Relaxed surfaces of Ru15Zn21Mo10Ir14 (C2/m)

Miller indices refer to the conventional cell with roughly a = 9.4 Å, b = 5.5 Å, c = 32.8 Å, beta = 95.5°. A slab's termination, or an adsorbate's site, needn't be the most stable one. Unless it was free, the lattice is the bulk crystal's, which may come from another functional.

A (001) slab (14 Ir, 10 Mo, 15 Ru and 21 Zn atoms), relaxed in RPBE with the first 44 atoms held:
60
Lattice="5.516 0 0 -2.758 4.8164 0 0 0 45.5383" pbc="T T F"
Ru 2.758 1.578 11.647
Zn 0 1.628 11.733
Zn -1.339 3.964 11.732
Zn 1.339 3.964 11.732
Zn 1.41 0.793 13.894
Zn 4.106 0.793 13.894
Zn 2.758 3.142 13.892
Ru 0 3.179 13.966
Ru 2.758 1.591 16.056
Zn -1.362 3.98 16.141
Zn 1.362 3.98 16.141
Zn 0 1.594 16.153
Ru 1.418 0.784 18.326
Ru 4.098 0.784 18.326
Ru 2.758 3.142 18.345
Ru 0 3.156 18.373
Mo 0 1.583 20.418
Mo 2.758 1.586 20.493
Ir -1.368 3.968 20.491
Ir 1.368 3.968 20.491
Ir 1.37 0.78 22.715
Ir 4.146 0.78 22.715
Mo 2.758 3.183 22.699
Mo 0 3.161 22.752
Ir 0 1.544 24.943
Mo 2.758 1.556 24.942
Ir -1.386 3.948 24.957
Ir 1.386 3.948 24.957
Ir 1.372 0.765 27.183
Ir 4.144 0.765 27.183
Mo 0 3.156 27.198
Ir 2.758 3.169 27.197
Mo 0 1.53 29.442
Mo 2.758 1.552 29.388
Ir -1.388 3.933 29.425
Ir 1.388 3.933 29.425
Ir 1.39 0.745 31.649
Ir 4.126 0.745 31.649
Mo 0 3.127 31.647
Mo 2.758 3.13 31.722
Ru 0 1.57 33.795
Ru 2.758 1.556 33.767
Ru -1.34 3.929 33.814
Ru 1.34 3.929 33.814
Zn 1.39 2.36 7.189
Zn 4.126 2.36 7.189
Zn 0 4.792 7.186
Ru 2.758 4.772 7.529
Ru 0 3.176 9.446
Zn 1.382 0.769 9.536
Zn 4.134 0.769 9.536
Zn 2.758 3.172 9.536
Zn 1.392 0.733 35.986
Zn 4.124 0.733 35.986
Zn 2.758 3.121 35.975
Ru 0 3.12 36.142
Ru 2.758 1.529 38.035
Zn 0 1.505 38.334
Zn -1.399 3.945 38.327
Zn 1.399 3.945 38.327

A (001) slab with C added as an adsorbate (1 C, 14 Ir, 10 Mo, 15 Ru and 21 Zn atoms), relaxed in RPBE with the first 52 atoms held:
61
Lattice="5.516 0 0 -2.758 4.8164 0 0 0 45.5383" pbc="T T F"
Zn 1.39 2.36 5.939
Zn 4.126 2.36 5.939
Zn 0 4.792 5.936
Ru 2.758 4.772 6.279
Ru 0 3.176 8.196
Zn 1.382 0.769 8.286
Zn 4.134 0.769 8.286
Zn 2.758 3.172 8.286
Ru 2.758 1.578 10.397
Zn 0 1.628 10.483
Zn -1.339 3.964 10.482
Zn 1.339 3.964 10.482
Zn 1.41 0.793 12.644
Zn 4.106 0.793 12.644
Zn 2.758 3.142 12.642
Ru 0 3.179 12.716
Ru 2.758 1.591 14.806
Zn 0 1.594 14.903
Zn -1.362 3.98 14.891
Zn 1.362 3.98 14.891
Ru 1.418 0.784 17.076
Ru 4.098 0.784 17.076
Ru 2.758 3.142 17.095
Ru 0 3.156 17.123
Mo 0 1.583 19.168
Mo 2.758 1.586 19.243
Ir -1.368 3.968 19.241
Ir 1.368 3.968 19.241
Mo 2.758 3.183 21.449
Ir 1.37 0.78 21.465
Ir 4.146 0.78 21.465
Mo 0 3.161 21.502
Ir 0 1.544 23.693
Mo 2.758 1.556 23.692
Ir -1.386 3.948 23.707
Ir 1.386 3.948 23.707
Ir 1.372 0.765 25.933
Ir 4.144 0.765 25.933
Mo 0 3.156 25.948
Ir 2.758 3.169 25.947
Mo 2.758 1.552 28.138
Mo 0 1.53 28.192
Ir -1.388 3.933 28.175
Ir 1.388 3.933 28.175
Ir 1.39 0.745 30.399
Ir 4.126 0.745 30.399
Mo 0 3.127 30.397
Mo 2.758 3.13 30.472
Ru 0 1.57 32.545
Ru 2.758 1.556 32.517
Ru -1.34 3.929 32.564
Ru 1.34 3.929 32.564
Zn 1.402 0.717 34.705
Zn 4.142 0.714 34.726
Zn 2.772 3.12 34.689
Ru 0.041 3.091 34.93
Ru 2.875 1.465 36.966
Zn -1.348 3.919 36.977
Zn 0.206 1.512 37.15
Zn 1.497 3.754 37.158
C 3.982 0.795 38.139

A (001) slab with C added as an adsorbate (1 C, 14 Ir, 10 Mo, 15 Ru and 21 Zn atoms), relaxed in RPBE with the first 52 atoms held:
61
Lattice="5.516 0 0 -2.758 4.8164 0 0 0 45.5383" pbc="T T F"
Zn 1.39 2.36 5.939
Zn 4.126 2.36 5.939
Zn 0 4.792 5.936
Ru 2.758 4.772 6.279
Ru 0 3.176 8.196
Zn 1.382 0.769 8.286
Zn 4.134 0.769 8.286
Zn 2.758 3.172 8.286
Ru 2.758 1.578 10.397
Zn 0 1.628 10.483
Zn -1.339 3.964 10.482
Zn 1.339 3.964 10.482
Zn 1.41 0.793 12.644
Zn 4.106 0.793 12.644
Zn 2.758 3.142 12.642
Ru 0 3.179 12.716
Ru 2.758 1.591 14.806
Zn 0 1.594 14.903
Zn -1.362 3.98 14.891
Zn 1.362 3.98 14.891
Ru 1.418 0.784 17.076
Ru 4.098 0.784 17.076
Ru 2.758 3.142 17.095
Ru 0 3.156 17.123
Mo 0 1.583 19.168
Mo 2.758 1.586 19.243
Ir -1.368 3.968 19.241
Ir 1.368 3.968 19.241
Mo 2.758 3.183 21.449
Ir 1.37 0.78 21.465
Ir 4.146 0.78 21.465
Mo 0 3.161 21.502
Ir 0 1.544 23.693
Mo 2.758 1.556 23.692
Ir -1.386 3.948 23.707
Ir 1.386 3.948 23.707
Ir 1.372 0.765 25.933
Ir 4.144 0.765 25.933
Mo 0 3.156 25.948
Ir 2.758 3.169 25.947
Mo 2.758 1.552 28.138
Mo 0 1.53 28.192
Ir -1.388 3.933 28.175
Ir 1.388 3.933 28.175
Ir 1.39 0.745 30.399
Ir 4.126 0.745 30.399
Mo 0 3.127 30.397
Mo 2.758 3.13 30.472
Ru 0 1.57 32.545
Ru 2.758 1.556 32.517
Ru -1.34 3.929 32.564
Ru 1.34 3.929 32.564
Zn 1.397 0.703 34.733
Zn 4.119 0.703 34.733
Zn 2.758 3.148 34.694
Ru 0 3.121 34.89
Ru 2.758 1.305 36.998
Zn 0 1.42 36.952
Zn -1.448 3.671 37.22
Zn 1.448 3.671 37.22
C 2.758 0.106 38.261

A (001) slab with C added as an adsorbate (1 C, 14 Ir, 10 Mo, 15 Ru and 21 Zn atoms), relaxed in RPBE with the first 52 atoms held:
61
Lattice="5.516 0 0 -2.758 4.8164 0 0 0 45.5383" pbc="T T F"
Zn 0 1.505 5.954
Zn -1.399 3.945 5.961
Zn 1.399 3.945 5.961
Ru 2.758 1.529 6.253
Ru 0 3.12 8.147
Zn 1.392 0.733 8.302
Zn 4.124 0.733 8.302
Zn 2.758 3.121 8.313
Ru 0 1.57 10.493
Ru 2.758 1.556 10.521
Ru -1.34 3.929 10.474
Ru 1.34 3.929 10.474
Ir 1.39 0.745 12.639
Ir 4.126 0.745 12.639
Mo 0 3.127 12.641
Mo 2.758 3.13 12.566
Mo 0 1.53 14.847
Mo 2.758 1.552 14.9
Ir -1.388 3.933 14.863
Ir 1.388 3.933 14.863
Ir 1.372 0.765 17.106
Ir 4.144 0.765 17.106
Mo 0 3.156 17.09
Ir 2.758 3.169 17.091
Ir 0 1.544 19.345
Mo 2.758 1.556 19.346
Ir -1.386 3.948 19.331
Ir 1.386 3.948 19.331
Mo 0 3.161 21.537
Ir 1.37 0.78 21.574
Ir 4.146 0.78 21.574
Mo 2.758 3.183 21.59
Mo 2.758 1.586 23.795
Ir -1.368 3.968 23.797
Ir 1.368 3.968 23.797
Mo 0 1.583 23.87
Ru 2.758 3.142 25.943
Ru 0 3.156 25.915
Ru 1.418 0.784 25.962
Ru 4.098 0.784 25.962
Zn 0 1.594 28.135
Zn -1.362 3.98 28.147
Zn 1.362 3.98 28.147
Ru 2.758 1.591 28.233
Ru 0 3.179 30.322
Zn 1.41 0.793 30.394
Zn 4.106 0.793 30.394
Zn 2.758 3.142 30.396
Zn 0 1.628 32.555
Ru 2.758 1.578 32.641
Zn -1.339 3.964 32.556
Zn 1.339 3.964 32.556
Zn 1.375 0.759 34.738
Zn 4.141 0.759 34.738
Zn 2.758 3.176 34.743
Ru 0 3.169 34.891
Zn 1.398 2.34 37.076
Zn 4.118 2.34 37.076
Zn 0 4.792 37.081
Ru 2.758 4.759 37.151
C 2.758 4.738 38.855
